Relaxed structures: CuIn3P2S2

In CuIn3P2S2, every In atom was replaced by Al or Ga. Each began in the structure of CuIn3P2S2, and the atoms and the lattice relaxed within its symmetry.

CuIn3P2S2 (P-4m2), relaxed in r2SCAN+D3(BJ)-ATM:
{"group": "P-4m2", "cell": {"a": 4.07, "c": 11.203}, "sites": [["Cu", "1a", 0, 0, 0], ["In", "1d", 0, 0, 0.5], ["In", "2f", 0.5, 0.5, 0.2323], ["P", "2g", 0, 0.5, 0.3657], ["S", "2g", 0, 0.5, 0.8985]]}

CuIn3P2S2 (P-4m2), relaxed in HSE06:
{"group": "P-4m2", "cell": {"a": 4.087, "c": 11.306}, "sites": [["Cu", "1a", 0, 0, 0], ["In", "1d", 0, 0, 0.5], ["In", "2f", 0.5, 0.5, 0.2345], ["P", "2g", 0, 0.5, 0.3669], ["S", "2g", 0, 0.5, 0.894]]}

CuAl3P2S2 (P-4m2), relaxed in r2SCAN:
{"group": "P-4m2", "cell": {"a": 3.808, "c": 10.728}, "sites": [["Al", "1d", 0, 0, 0.5], ["Al", "2f", 0.5, 0.5, 0.242], ["Cu", "1a", 0, 0, 0], ["P", "2g", 0, 0.5, 0.3703], ["S", "2g", 0, 0.5, 0.8784]]}

CuAl3P2S2 (P-4m2), relaxed in r2SCAN+D3(BJ)-ATM:
{"group": "P-4m2", "cell": {"a": 3.795, "c": 10.686}, "sites": [["Al", "1d", 0, 0, 0.5], ["Al", "2f", 0.5, 0.5, 0.2418], ["Cu", "1a", 0, 0, 0], ["P", "2g", 0, 0.5, 0.3702], ["S", "2g", 0, 0.5, 0.8788]]}

CuGa3P2S2 (P-4m2), relaxed in r2SCAN+D3(BJ)-ATM:
{"group": "P-4m2", "cell": {"a": 3.792, "c": 10.701}, "sites": [["Cu", "1a", 0, 0, 0], ["Ga", "1d", 0, 0, 0.5], ["Ga", "2f", 0.5, 0.5, 0.2449], ["P", "2g", 0, 0.5, 0.3718], ["S", "2g", 0, 0.5, 0.8804]]}

CuGa3P2S2 (P-4m2), held on the lattice of CuIn3P2S2, relaxed in r2SCAN:
{"group": "P-4m2", "cell": {"a": 4.084, "c": 11.253}, "sites": [["Cu", "1a", 0, 0, 0], ["Ga", "1d", 0, 0, 0.5], ["Ga", "2f", 0.5, 0.5, 0.2485], ["P", "2g", 0, 0.5, 0.3734], ["S", "2g", 0, 0.5, 0.8753]]}

CuGa3P2S2 (P-4m2), held on the lattice of CuIn3P2S2, relaxed in PBEsol:
{"group": "P-4m2", "cell": {"a": 4.061, "c": 11.179}, "sites": [["Cu", "1a", 0, 0, 0], ["Ga", "1d", 0, 0, 0.5], ["Ga", "2f", 0.5, 0.5, 0.2458], ["P", "2g", 0, 0.5, 0.3721], ["S", "2g", 0, 0.5, 0.8803]]}

CuGa3P2S2 (P-4m2), held on the lattice of CuIn3P2S2, relaxed in r2SCAN+D3(BJ)-ATM:
{"group": "P-4m2", "cell": {"a": 4.07, "c": 11.203}, "sites": [["Cu", "1a", 0, 0, 0], ["Ga", "1d", 0, 0, 0.5], ["Ga", "2f", 0.5, 0.5, 0.2482], ["P", "2g", 0, 0.5, 0.3732], ["S", "2g", 0, 0.5, 0.8758]]}

CuGa3P2S2 (P-4m2), held on the lattice of CuIn3P2S2, relaxed in HSE06:
{"group": "P-4m2", "cell": {"a": 4.087, "c": 11.307}, "sites": [["Cu", "1a", 0, 0, 0], ["Ga", "1d", 0, 0, 0.5], ["Ga", "2f", 0.5, 0.5, 0.2516], ["P", "2g", 0, 0.5, 0.3751], ["S", "2g", 0, 0.5, 0.8688]]}
